Relaxed structures: Fm-3m NdTe(100) on P21/m HfTe3(001)

6 cells of NdTe(100) on 5 of HfTe3(001), with [01-3] along [120]; the film is strained by −1.9% and −2.0% in the plane and +0.5% along its normal. The learned potential PET-MAD placed the film on the substrate, for up to three pairs of terminations. DFT then relaxed up to 6 Å on each side of the interface, with the rest of the substrate held and the rest of the film rigid, and the same atoms of each slab alone.

The interface (20 Hf, 24 Nd and 84 Te atoms), relaxed in r2SCAN+rVV10:
128
Lattice="-7.8605 5.9016 0 -3.9303 -11.8032 0 0 0 44.8" pbc="T T F"
Te -6.879 -8.073 7.292
Te -2.948 -8.073 7.292
Te -10.805 -5.008 7.262
Te -6.874 -5.008 7.262
Te -2.944 -5.008 7.262
Te -6.879 -2.171 7.292
Te -2.948 -2.171 7.292
Te -6.874 0.894 7.262
Te -2.944 0.894 7.262
Te -6.879 3.73 7.292
Hf -4.911 -9.499 8.943
Hf -8.841 -3.598 8.943
Hf -4.911 -3.598 8.943
Hf -8.842 2.304 8.943
Hf -4.911 2.304 8.943
Te -8.843 -6.546 10.1
Te -4.912 -6.546 10.1
Te -8.843 -0.644 10.1
Te -4.912 -0.644 10.1
Te -0.982 -0.644 10.1
Te -6.878 -9.504 11.13
Te -10.808 -3.602 11.13
Te -6.878 -3.602 11.13
Te -2.948 -3.602 11.13
Te -6.878 2.299 11.13
Hf -10.808 -6.547 12.279
Hf -6.878 -6.547 12.279
Hf -2.948 -6.547 12.279
Hf -6.878 -0.645 12.279
Hf -2.948 -0.645 12.279
Te -8.843 -7.966 13.924
Te -4.913 -7.966 13.924
Te -8.843 -2.065 13.924
Te -4.913 -2.065 13.924
Te -0.983 -2.065 13.924
Te -4.913 -11.056 13.979
Te -8.843 -5.155 13.979
Te -4.913 -5.155 13.979
Te -8.843 0.747 13.979
Te -4.913 0.747 13.979
Te -6.878 -9.479 17.318
Te -10.808 -3.578 17.318
Te -6.878 -3.578 17.318
Te -2.948 -3.578 17.318
Te -6.878 2.324 17.318
Te -6.878 -6.668 17.373
Te -2.948 -6.668 17.373
Te -6.878 -0.766 17.373
Te -2.948 -0.766 17.373
Te -6.878 5.136 17.373
Hf -8.843 -8.087 19.018
Hf -4.913 -8.087 19.018
Hf -8.843 -2.186 19.018
Hf -4.913 -2.186 19.018
Hf -0.983 -2.186 19.018
Te -4.915 -11.038 20.224
Te -8.842 -5.13 20.224
Te -4.923 -5.138 20.188
Te -8.844 0.768 20.163
Te -4.904 0.773 20.186
Te -6.879 -8.089 21.211
Te -2.96 -8.096 21.2
Te -6.858 -2.185 21.205
Te -2.97 -2.187 21.204
Te -6.864 3.726 21.197
Hf -10.808 -5.132 22.344
Hf -6.854 -5.075 22.334
Hf -2.936 -5.12 22.272
Hf -2.974 0.706 22.334
Hf -6.889 0.753 22.27
Te -8.855 -0.683 23.94
Te -8.832 2.233 23.912
Te -4.935 -6.691 23.992
Te -8.828 -3.558 23.976
Te -0.995 -0.808 23.971
Te -4.897 2.317 23.993
Te -5.008 -9.714 24.125
Te -8.754 -6.459 24.125
Te -4.833 -3.708 24.149
Te -4.993 -0.674 24.147
Nd -6.889 -8.102 26.282
Nd -2.971 -5.862 26.291
Nd -6.889 1.434 26.252
Nd -8.911 -4.409 26.952
Nd -4.919 -2.201 26.975
Nd -0.945 0 26.963
Te -3.87 -8.808 27.542
Te -1.893 -3.112 27.519
Te -7.95 -1.305 27.526
Te -5.984 4.394 27.534
Te -5.935 -5.249 27.565
Te -3.92 0.85 27.567
Te -4.925 -2.207 30.543
Te -8.862 -4.197 30.561
Te -0.988 -0.218 30.56
Nd -3.935 -9.062 30.683
Te -6.89 -8.108 30.683
Nd -9.846 -7.157 30.679
Te -2.953 -6.121 30.678
Nd -5.905 -5.166 30.697
Nd -1.969 -3.183 30.678
Nd -7.881 -1.232 30.681
Nd -3.945 0.752 30.697
Te -6.897 1.707 30.682
Te -3.945 -9.089 33.773
Te -9.84 -7.122 33.773
Te -5.91 -5.155 33.773
Te -1.98 -3.188 33.773
Te -7.875 -1.22 33.773
Te -3.945 0.747 33.773
Nd -6.892 -8.106 34.002
Nd -2.962 -6.139 34.002
Nd -8.857 -4.172 34.002
Nd -4.927 -2.205 34.002
Nd -0.996 -0.237 34.002
Nd -6.892 1.73 34.002
Nd -3.945 -9.083 36.88
Nd -9.841 -7.115 36.88
Nd -5.911 -5.148 36.88
Nd -1.98 -3.181 36.88
Nd -7.876 -1.214 36.88
Nd -3.945 0.753 36.88
Te -6.894 -8.1 37.394
Te -2.963 -6.133 37.394
Te -8.859 -4.165 37.394
Te -4.929 -2.198 37.394
Te -0.998 -0.231 37.394
Te -6.894 1.736 37.394

The strained slab of Fm-3m NdTe(100) alone (24 Nd and 24 Te atoms), relaxed in r2SCAN+rVV10:
48
Lattice="-7.8605 5.9016 0 -3.9303 -11.8032 0 0 0 24" pbc="T T F"
Te -3.946 -9.089 6.8
Te -9.842 -7.121 6.8
Te -5.911 -5.154 6.8
Te -1.981 -3.187 6.801
Te -7.876 -1.22 6.801
Te -3.946 0.747 6.801
Nd -6.894 -8.105 7.482
Nd -2.964 -6.138 7.482
Nd -8.859 -4.171 7.482
Nd -4.929 -2.203 7.482
Nd -0.998 -0.236 7.482
Nd -6.894 1.731 7.482
Nd -3.947 -9.089 10.025
Nd -9.842 -7.122 10.025
Nd -5.912 -5.155 10.025
Nd -1.982 -3.188 10.025
Nd -7.877 -1.221 10.025
Nd -3.947 0.747 10.026
Te -6.895 -8.106 10.585
Te -2.964 -6.139 10.585
Te -8.86 -4.171 10.585
Te -4.93 -2.204 10.585
Te -0.999 -0.237 10.585
Te -6.895 1.73 10.585
Te -3.951 -9.092 13.528
Te -9.846 -7.125 13.528
Te -5.916 -5.158 13.528
Te -1.986 -3.191 13.528
Te -7.881 -1.224 13.528
Te -3.951 0.743 13.528
Nd -6.898 -8.11 13.758
Nd -2.968 -6.142 13.758
Nd -8.863 -4.175 13.758
Nd -4.933 -2.208 13.758
Nd -1.002 -0.241 13.758
Nd -6.898 1.726 13.758
Nd -3.951 -9.086 16.635
Nd -9.847 -7.119 16.635
Nd -5.917 -5.152 16.635
Nd -1.986 -3.184 16.635
Nd -7.882 -1.217 16.635
Nd -3.951 0.75 16.635
Te -6.9 -8.103 17.15
Te -2.969 -6.136 17.15
Te -8.865 -4.169 17.15
Te -4.935 -2.202 17.15
Te -1.004 -0.234 17.15
Te -6.9 1.733 17.15
